Relaxed surfaces of TiN10Sc4Nb2Ge2 (P-3m1)

Miller indices refer to the conventional cell with roughly a = 3.1 Å, c = 25.3 Å. A slab's termination, or an adsorbate's site, needn't be the most stable one. Unless it was free, the lattice is the bulk crystal's, which may come from another functional.

A (0001) slab (2 Ge, 10 N, 2 Nb, 4 Sc and 1 Ti atoms), relaxed in r2SCAN:
19
Lattice="3.1045 0 0 -1.5523 2.6886 0 0 0 37.509" pbc="T T F"
N 1.552 0.896 7.445
Ge 0 1.792 7.991
N 0 1.792 9.85
Nb 0 0 11.037
N 1.552 0.896 12.306
Sc 0 1.792 13.628
N 0 0 14.934
Sc 1.552 0.896 16.228
N 0 1.792 17.567
Ti 0 0 18.754
N 1.552 0.896 19.942
Sc 0 1.792 21.281
N 0 0 22.575
Sc 1.552 0.896 23.881
N 0 1.792 25.203
Nb 0 0 26.472
N 1.552 0.896 27.659
Ge 1.552 0.896 29.518
N 0 1.792 30.064
